Relaxed surfaces of Cs2Ga6Ge3Te14 (P-3m1)

Miller indices refer to the conventional cell with roughly a = 8.2 Å, c = 14.3 Å. A slab's termination, or an adsorbate's site, needn't be the most stable one. Unless it was free, the lattice is the bulk crystal's, which may come from another functional.

A (10-10) slab (4 Cs, 12 Ga, 6 Ge and 28 Te atoms), relaxed in r2SCAN+rVV10:
50
Lattice="8.2718 0 0 0 14.3181 0 0 0 28.5739" pbc="T T F"
Te 0 1.812 8.103
Te 4.136 1.653 8.239
Te 4.136 8.938 8.151
Cs 0 8.93 8.629
Ga 4.136 11.357 8.96
Ga 2.026 2.694 9.436
Ga 6.246 2.694 9.436
Te 1.936 5.316 9.428
Te 6.336 5.316 9.428
Te 1.956 12.559 9.481
Te 6.316 12.559 9.481
Ge 4.136 5.853 10.62
Ge 4.136 0.086 10.681
Ge 4.136 8.291 10.702
Te 2.01 1.697 11.897
Te 6.262 1.697 11.897
Ga 2.125 11.519 11.935
Ga 6.147 11.519 11.935
Te 1.982 8.911 11.985
Te 6.29 8.911 11.985
Ga 4.136 2.782 12.965
Cs 0 5.178 13.026
Te 0 12.573 13.132
Te 4.136 5.376 13.167
Te 4.136 12.555 13.228
Te 0 1.763 15.346
Te 4.136 1.745 15.442
Te 0 8.942 15.407
Cs 4.136 9.14 15.548
Ga 0 11.536 15.609
Ga 2.011 2.799 16.639
Ga 6.261 2.799 16.639
Te 2.154 5.407 16.589
Te 6.118 5.407 16.589
Te 2.126 12.621 16.677
Te 6.146 12.621 16.677
Ge 0 6.027 17.871
Ge 0 14.233 17.893
Ge 0 8.465 17.954
Te 2.18 1.759 19.093
Te 6.092 1.759 19.093
Te 2.2 9.002 19.145
Te 6.072 9.002 19.145
Ga 2.11 11.624 19.138
Ga 6.162 11.624 19.138
Ga 0 2.961 19.614
Cs 4.136 5.389 19.945
Te 0 12.665 20.335
Te 0 5.38 20.423
Te 4.136 12.506 20.471

A (0001) slab (4 Cs, 12 Ga, 6 Ge and 28 Te atoms), relaxed in r2SCAN+rVV10:
50
Lattice="8.2718 0 0 0 14.3272 0 0 0 30.6981" pbc="T T F"
Ge 0 14.317 8.213
Te 0 2.375 9.699
Te 2.043 13.13 9.724
Te 6.229 13.13 9.724
Te 4.136 2.463 9.837
Te 0 9.456 9.926
Te 1.909 5.869 10.136
Te 6.363 5.869 10.136
Te 4.136 9.772 10.178
Ga 2.061 1.192 10.886
Ga 6.211 1.192 10.886
Ga 0 11.886 10.903
Ga 4.136 4.956 11.025
Ga 2.188 8.286 11.023
Ga 6.084 8.286 11.023
Te 2.166 1.269 13.456
Te 6.105 1.269 13.456
Cs 0 4.86 13.484
Te 0 11.813 13.477
Cs 4.136 11.854 13.599
Te 4.136 4.63 13.66
Te 1.956 8.41 13.668
Te 6.316 8.41 13.668
Ge 0 0 14.061
Ge 4.136 7.149 14.2
Ge 0 0.015 16.499
Ge 4.136 7.163 16.637
Te 0 2.533 17.038
Te 2.18 13.081 17.03
Te 6.092 13.081 17.03
Cs 0 9.637 17.099
Cs 4.136 2.304 17.214
Te 1.97 5.895 17.242
Te 6.302 5.895 17.242
Te 4.136 9.677 17.221
Ga 0 2.208 19.673
Ga 1.948 13.205 19.675
Ga 6.324 13.205 19.675
Ga 2.075 5.972 19.812
Ga 6.197 5.972 19.812
Ga 4.136 9.604 19.795
Te 0 11.719 20.52
Te 2.227 1.294 20.562
Te 6.045 1.294 20.562
Te 4.136 12.035 20.772
Te 0 4.7 20.861
Te 4.136 4.789 20.999
Te 2.093 8.361 20.974
Te 6.179 8.361 20.974
Ge 4.136 7.174 22.485

A (11-20) slab (6 Cs, 18 Ga, 9 Ge and 42 Te atoms), relaxed in r2SCAN+rVV10:
75
Lattice="14.3272 0 0 0 14.3181 0 0 0 29.0082" pbc="T T F"
Te 13.028 1.698 8.243
Te 1.317 5.356 8.168
Te 13.011 8.962 8.168
Te 1.299 12.62 8.243
Ga 0.835 2.944 8.81
Ga 13.492 11.374 8.81
Te 9.401 1.908 10.187
Te 4.926 12.411 10.187
Te 11.797 5.351 10.334
Ge 14.285 5.941 10.329
Ge 0.042 8.377 10.329
Te 2.53 8.967 10.334
Ge 0 0 10.384
Te 2.462 1.723 10.369
Ga 11.823 2.732 10.413
Ga 2.504 11.586 10.413
Te 11.866 12.596 10.369
Cs 4.68 5.221 10.644
Cs 9.647 9.097 10.644
Te 8.403 5.344 12.323
Te 5.924 8.975 12.323
Te 5.936 1.718 12.359
Ga 8.388 2.712 12.432
Ga 1.118 2.787 12.426
Ga 13.21 11.531 12.426
Ga 5.939 11.606 12.432
Te 8.392 12.6 12.359
Te 13.072 1.707 12.499
Te 1.214 5.39 12.523
Te 13.113 8.928 12.523
Te 1.256 12.611 12.499
Ge 7.164 0 14.504
Te 2.399 1.741 14.504
Te 9.64 1.713 14.504
Ga 4.885 2.781 14.504
Cs 11.878 5.171 14.504
Te 4.641 5.385 14.504
Ge 7.174 5.947 14.504
Ge 7.154 8.371 14.504
Te 9.686 8.934 14.504
Cs 2.449 9.147 14.504
Ga 9.442 11.537 14.504
Te 4.687 12.605 14.504
Te 11.929 12.577 14.504
Te 13.072 1.707 16.509
Te 1.214 5.39 16.485
Te 13.113 8.928 16.485
Te 1.256 12.611 16.509
Te 5.936 1.718 16.649
Ga 8.388 2.712 16.576
Ga 1.118 2.787 16.582
Ga 13.21 11.531 16.582
Ga 5.939 11.606 16.576
Te 8.392 12.6 16.649
Te 8.403 5.344 16.685
Te 5.924 8.975 16.685
Cs 4.68 5.221 18.364
Cs 9.647 9.097 18.364
Ge 0 0 18.625
Te 2.462 1.723 18.64
Ga 11.823 2.732 18.595
Ga 2.504 11.586 18.595
Te 11.866 12.596 18.64
Te 11.797 5.351 18.674
Ge 14.285 5.941 18.679
Ge 0.042 8.377 18.679
Te 2.53 8.967 18.674
Te 9.401 1.908 18.822
Te 4.926 12.411 18.822
Ga 0.835 2.944 20.199
Ga 13.492 11.374 20.199
Te 13.028 1.698 20.765
Te 1.317 5.356 20.841
Te 13.011 8.962 20.841
Te 1.299 12.62 20.765

A (10-11) slab (4 Cs, 12 Ga, 6 Ge and 28 Te atoms), relaxed in r2SCAN+rVV10:
50
Lattice="8.2718 0 0 4.1359 16.0102 0 0 0 32.102" pbc="T T F"
Te 4.136 5.972 8.087
Cs 8.272 6.035 8.776
Ge 4.136 3.875 9.908
Ga 4.136 7.633 9.946
Te 6.237 8.606 11.041
Te 10.307 8.606 11.041
Te 8.272 12.278 11.414
Te 2.017 4.203 11.499
Te 6.255 4.203 11.499
Te 4.136 12.135 11.487
Ga 2.112 6.479 12.678
Ga 6.159 6.479 12.678
Ge 4.136 9.668 12.947
Ga 6.257 12.603 13.011
Ga 10.287 12.603 13.011
Te 6.335 14.944 14.137
Te 10.208 14.944 14.137
Te 8.272 6.987 14.241
Te 4.136 6.976 14.291
Te 8.272 2.684 14.59
Cs 4.136 2.691 14.71
Te 6.239 10.558 14.712
Te 10.304 10.558 14.712
Ge 4.136 14.919 15.486
Ga 8.272 4.904 15.901
Ga 4.136 11.09 16.201
Ge 8.272 1.075 16.616
Te 2.103 5.436 17.39
Te 6.168 5.436 17.39
Cs 8.272 13.303 17.392
Te 4.136 13.31 17.512
Te 8.272 9.018 17.811
Te 4.136 9.007 17.861
Te 2.2 1.049 17.965
Te 6.072 1.049 17.965
Ga 2.121 3.391 19.091
Ga 6.151 3.391 19.091
Ge 8.272 6.326 19.155
Ga 6.248 9.515 19.424
Ga 10.295 9.515 19.424
Te 8.272 3.858 20.615
Te 6.153 11.791 20.603
Te 10.391 11.791 20.603
Te 4.136 3.716 20.688
Te 2.101 7.388 21.061
Te 6.171 7.388 21.061
Ga 8.272 8.361 22.156
Ge 8.272 12.119 22.194
Cs 4.136 9.959 23.326
Te 8.272 10.021 24.015

A (20-21) slab (6 Cs, 18 Ga, 9 Ge and 42 Te atoms), relaxed in r2SCAN+rVV10 with the first 37 atoms held:
75
Lattice="8.2718 0 0 4.1359 29.5187 0 0 0 30.8219" pbc="T T F"
Ga 4.136 23.904 12.484
Ge 4.136 17.917 13.379
Te 4.136 28.317 13.432
Te 8.272 28.305 13.516
Te 1.995 13.527 13.555
Te 6.277 13.527 13.555
Te 8.272 9.889 13.832
Te 6.277 24.666 13.793
Te 10.267 24.666 13.793
Te 4.136 9.876 13.915
Ge 4.136 20.276 13.969
Ga 4.136 14.29 14.863
Ga 6.146 29.025 14.961
Ga 10.398 29.025 14.961
Te 8.272 5.802 15.139
Cs 4.136 5.935 15.304
Te 6.314 20.515 15.325
Te 10.23 20.515 15.325
Ge 4.136 26.042 15.411
Te 2.178 2.05 15.497
Te 6.094 2.05 15.497
Cs 8.272 16.63 15.518
Te 4.136 16.763 15.682
Ga 6.146 23.059 15.861
Ga 10.398 23.059 15.861
Ga 8.272 8.275 15.958
Ge 8.272 2.289 16.853
Te 8.272 12.689 16.906
Te 4.136 12.676 16.99
Te 6.277 27.417 17.029
Te 10.267 27.417 17.029
Te 2.141 9.037 17.267
Te 6.131 9.037 17.267
Te 8.272 23.779 17.306
Ge 8.272 4.647 17.443
Te 4.136 23.766 17.39
Ga 4.136 28.18 18.338
Te 4.136 7.587 8.065
Cs 8.272 7.803 8.721
Ga 4.136 9.619 9.509
Te 8.272 14.502 9.943
Te 4.136 14.352 10.05
Ge 4.136 5.92 10.285
Te 2.036 10.797 10.382
Te 6.236 10.797 10.382
Ga 6.253 15.13 11.44
Ga 10.291 15.13 11.44
Te 4.136 21.479 11.573
Te 2.02 6.584 11.771
Te 6.252 6.584 11.771
Ge 4.136 12.241 12.005
Te 6.33 17.663 12.047
Te 10.214 17.663 12.047
Cs 8.272 21.303 12.082
Ga 2.123 9.06 12.431
Ga 6.148 9.06 12.431
Ga 2.013 13.505 18.391
Ga 6.259 13.505 18.391
Cs 4.136 1.262 18.74
Te 2.194 4.902 18.775
Te 6.078 4.902 18.775
Ge 8.272 10.324 18.817
Te 6.156 15.981 19.051
Te 10.388 15.981 19.051
Te 8.272 1.086 19.249
Ga 2.117 7.435 19.382
Ga 6.155 7.435 19.382
Te 2.1 11.768 20.44
Te 6.172 11.768 20.44
Ge 8.272 16.645 20.537
Te 8.272 8.213 20.772
Te 4.136 8.062 20.879
Ga 8.272 12.946 21.313
Cs 4.136 14.762 22.101
Te 8.272 14.978 22.757

A (11-21) slab (6 Cs, 18 Ga, 9 Ge and 42 Te atoms), relaxed in r2SCAN+rVV10:
75
Lattice="14.3272 0 0 7.1636 14.9035 0 0 0 31.4997" pbc="T T F"
Te 5.755 7.923 8.166
Te 8.382 11.437 9.336
Ga 6.3 9.961 9.469
Ge 7.158 6.39 9.961
Te 20.229 14.751 10.229
Te 9.602 7.355 10.26
Cs 16.793 7.673 10.59
Ga 0.857 0.941 11.096
Te 15.648 3.444 11.143
Ga 9.631 9.792 11.072
Te 11.992 10.881 11.197
Te 19.082 10.883 11.324
Ge 7.169 12.495 11.777
Te 16.608 14.431 12.134
Te 13.025 6.927 12.175
Te 9.637 14.218 12.224
Te 5.908 6.74 12.323
Ga 11.858 0.301 12.592
Ga 6.03 9.22 13.004
Ga 13.083 9.4 13.01
Te 11.808 2.835 13.191
Te 15.528 10.409 13.255
Cs 4.75 2.78 13.436
Ge 14.285 3.445 13.401
Te 8.379 10.326 13.369
Ge 14.289 5.787 14.095
Te 13.133 13.694 14.171
Te 16.825 6.284 14.252
Cs 9.554 6.424 14.261
Te 20.261 13.622 14.298
Ga 8.308 14.693 14.5
Ga 15.575 14.669 14.496
Ga 16.622 8.78 14.994
Te 8.444 2.313 15.144
Te 1.231 2.259 15.313
Te 4.749 9.799 15.292
Te 11.88 9.852 15.308
Ge 14.327 11.46 15.75
Te 5.933 5.758 16.186
Te 9.578 13.121 16.207
Te 16.775 13.069 16.192
Te 13.047 5.704 16.356
Ga 12.033 14.14 16.505
Ga 6.019 8.228 16.999
Ga 13.079 8.252 17.004
Cs 11.937 1.593 17.239
Te 4.666 1.733 17.247
Te 8.393 9.299 17.201
Te 15.521 9.226 17.328
Ge 7.201 2.23 17.405
Ge 7.206 4.572 18.099
Cs 16.741 5.237 18.064
Te 20.275 12.594 18.131
Te 13.126 12.511 18.245
Te 9.683 5.182 18.309
Ga 15.572 13.52 18.489
Ga 8.298 13.701 18.495
Ga 9.633 7.715 18.908
Te 1.256 1.277 19.177
Te 8.466 1.09 19.325
Te 4.69 8.702 19.275
Te 12.047 8.489 19.365
Ge 7.158 10.425 19.723
Te 9.573 12.038 20.175
Te 16.663 12.039 20.303
Te 5.843 4.573 20.357
Ga 6.307 7.076 20.404
Ga 19.023 13.129 20.427
Cs 4.698 0.344 20.91
Te 11.889 0.661 21.239
Te 8.425 8.169 21.271
Ge 14.333 1.626 21.539
Ga 8.027 12.96 22.031
Te 5.945 11.483 22.164
Te 1.409 0.094 23.334
